Relaxed surfaces of TiIr3O8 (Immm)

Miller indices refer to the conventional cell with roughly a = 6.2 Å, b = 6.4 Å, c = 6.4 Å. A slab's termination, or an adsorbate's site, needn't be the most stable one. Unless it was free, the lattice is the bulk crystal's, which may come from another functional.

A (010) slab (12 Ir, 32 O and 4 Ti atoms), relaxed in r2SCAN:
48
Lattice="6.2054 0 0 0 6.4296 0 0 0 26.7615" pbc="T T F"
O 0 3.215 7.331
O 3.103 3.215 7.341
O 1.494 1.231 8.523
O 4.712 1.231 8.523
Ir 1.548 3.215 8.503
Ir 4.657 3.215 8.503
O 1.494 5.199 8.523
O 4.712 5.199 8.523
Ir 3.103 0 8.68
Ti 0 0 8.758
O 0 3.215 9.785
O 3.103 3.215 9.756
O 0 0 10.572
O 3.103 0 10.593
Ir 0 3.215 11.74
Ti 3.103 3.215 11.705
Ir 1.545 0 11.828
Ir 4.661 0 11.828
O 1.587 1.969 11.763
O 4.618 1.969 11.763
O 1.587 4.461 11.763
O 4.618 4.461 11.763
O 0 0 13.06
O 3.103 0 13.066
O 0 3.215 13.696
O 3.103 3.215 13.702
Ir 1.558 3.215 14.933
Ir 4.647 3.215 14.933
Ir 3.103 0 15.021
O 1.516 1.246 14.998
O 4.69 1.246 14.998
O 1.516 5.184 14.998
O 4.69 5.184 14.998
Ti 0 0 15.057
O 0 3.215 16.168
O 3.103 3.215 16.19
O 0 0 17.005
O 3.103 0 16.976
Ti 3.103 3.215 18.004
Ir 0 3.215 18.081
O 1.609 1.984 18.239
O 4.596 1.984 18.239
O 1.609 4.446 18.239
O 4.596 4.446 18.239
Ir 1.554 0 18.259
Ir 4.651 0 18.259
O 0 0 19.421
O 3.103 0 19.431

A (001) slab (12 Ir, 32 O and 4 Ti atoms), relaxed in r2SCAN:
48
Lattice="6.2054 0 0 0 6.3858 0 0 0 26.8412" pbc="T T F"
O 1.552 0 7.376
O 4.653 0 7.376
Ti 0 0 8.318
Ir 3.103 0 8.608
O 0 1.977 8.571
O 3.103 1.952 8.588
O 0 4.409 8.571
O 3.103 4.433 8.588
Ir 1.544 3.193 8.684
Ir 4.661 3.193 8.684
O 1.537 0 9.846
O 4.668 0 9.846
O 1.599 3.193 10.588
O 4.607 3.193 10.588
Ir 1.555 0 11.763
Ir 4.651 0 11.763
O 0 1.237 11.781
O 3.103 1.238 11.805
Ir 0 3.193 11.809
O 0 5.149 11.781
O 3.103 5.148 11.805
Ti 3.103 3.193 11.927
O 1.575 3.193 13.084
O 4.631 3.193 13.084
O 1.528 0 13.757
O 4.677 0 13.757
Ti 0 0 14.914
Ir 3.103 0 15.032
O 0 1.955 15.036
O 0 4.431 15.036
O 3.103 1.956 15.06
Ir 1.548 3.193 15.078
Ir 4.657 3.193 15.078
O 3.103 4.43 15.06
O 1.504 0 16.253
O 4.701 0 16.253
O 1.565 3.193 16.995
O 4.64 3.193 16.995
Ir 1.558 0 18.157
Ir 4.647 0 18.157
Ir 0 3.193 18.233
O 0 1.241 18.253
O 3.103 1.216 18.27
O 0 5.145 18.253
O 3.103 5.17 18.27
Ti 3.103 3.193 18.523
O 1.551 3.193 19.465
O 4.655 3.193 19.465

A (031) slab (18 Ir, 48 O and 6 Ti atoms), relaxed in r2SCAN with the first 32 atoms held:
72
Lattice="6.2054 0 0 -3.1027 10.1592 0 0 0 27.385" pbc="T T F"
O 1.518 3.192 11.392
O 4.688 3.192 11.392
O 0 8.726 11.622
O 3.103 8.724 11.616
Ti 0 2.007 11.784
Ir 3.103 2.007 11.784
O 3.103 5.447 11.946
O 0 5.449 11.952
O 1.518 0.822 12.176
O 4.688 0.822 12.176
Ir -1.548 9.114 12.794
Ir 1.548 9.114 12.794
O -1.585 7.248 13.412
O 1.585 7.248 13.412
O 0 2.622 13.642
O 3.103 2.62 13.637
Ir 0 6.062 13.805
Ti 3.103 6.062 13.805
O 0 9.502 13.967
O 3.103 9.504 13.973
O 1.585 4.877 14.197
O 4.62 4.877 14.197
Ir 1.548 3.011 14.815
Ir 4.658 3.011 14.815
O 1.585 1.144 15.433
O 4.62 1.144 15.433
O 0 6.676 15.657
O 3.103 6.678 15.663
Ti 0 10.118 15.825
Ir 3.103 10.118 15.825
O 0 3.399 15.988
O 3.103 3.401 15.993
O 1.575 5.043 7.182
O 4.63 5.043 7.182
O 0 0.598 7.603
O 3.103 0.607 7.599
Ir 0 4.002 7.827
Ti 3.103 4.256 7.766
O 1.589 2.818 8.123
O 4.617 2.818 8.123
Ir 1.554 0.99 8.705
Ir 4.651 0.99 8.705
O -1.498 9.256 9.312
O 1.498 9.256 9.312
O 0 4.665 9.598
O 3.103 4.729 9.566
Ir 3.103 8.126 9.808
O 0 1.363 9.901
O 3.103 1.369 9.935
Ti 0 8.164 9.895
O -1.492 6.915 10.061
O 1.492 6.915 10.061
Ir 1.557 5.063 10.768
Ir 4.648 5.063 10.768
O -1.52 8.931 16.208
O 1.52 8.931 16.208
Ir -1.554 7.087 16.858
Ir 1.554 7.087 16.858
O -1.495 5.192 17.523
O 1.495 5.192 17.523
O 0 0.566 17.666
O 3.103 0.658 17.662
Ti 0 4.041 17.685
Ir 3.103 3.961 17.825
O 3.103 7.439 17.981
O 0 7.466 17.974
O 1.491 2.875 18.406
O 4.715 2.875 18.406
Ir 1.544 0.991 18.875
Ir 4.661 0.991 18.875
O 0 1.006 20.043
O 3.103 1.085 19.999
